Relaxed surfaces of RhCu3H (P4/mmm)

Miller indices refer to the conventional cell with roughly a = 3.7 Å, c = 3.8 Å. A slab's termination, or an adsorbate's site, needn't be the most stable one. Unless it was free, the lattice is the bulk crystal's, which may come from another functional.

A (111) slab (24 Cu, 8 H and 8 Rh atoms), relaxed in RPBE with the first 21 atoms held:
40
Lattice="5.3402 0 0 0.1989 9.3615 0 0 0 23.109" pbc="T T F"
H 1.223 2.444 6.248
H 3.971 7.127 6.167
H 1.516 8.553 6.153
Cu 1.261 0.802 7.035
Cu 5.431 7.859 7.022
Cu 3.955 0.822 7.112
Cu 2.677 3.195 7.089
Rh 5.315 3.181 7.115
Cu 1.405 5.484 7.129
Cu 4.028 5.49 7.08
Rh 2.758 7.843 7.115
Rh 2.618 1.616 9.224
Cu 5.313 1.66 9.196
Cu 1.276 3.905 9.218
Cu 3.917 4.003 9.228
Cu 2.716 6.346 9.231
Rh 5.36 6.3 9.222
Cu 4.084 8.604 9.209
Cu 1.363 8.67 9.232
H 3.877 0.877 10.307
H 1.265 5.56 10.302
Cu 2.434 0.095 11.38
Rh 5.13 0.124 11.391
Cu 1.226 2.439 11.363
Cu 3.87 2.526 11.391
Rh 2.513 4.805 11.383
Cu 5.158 4.783 11.421
Cu 3.967 7.13 11.383
Cu 1.275 7.193 11.394
Cu 1.142 0.948 13.465
Cu 3.773 0.917 13.48
Cu 2.476 3.214 13.515
Rh 5.181 3.246 13.491
Cu 1.172 5.596 13.526
Rh 2.596 7.941 13.517
Cu 3.856 5.582 13.587
Cu 5.261 7.922 13.569
H 3.912 3.926 14.376
H 1.365 7.166 14.412
H 3.82 7.2 14.438
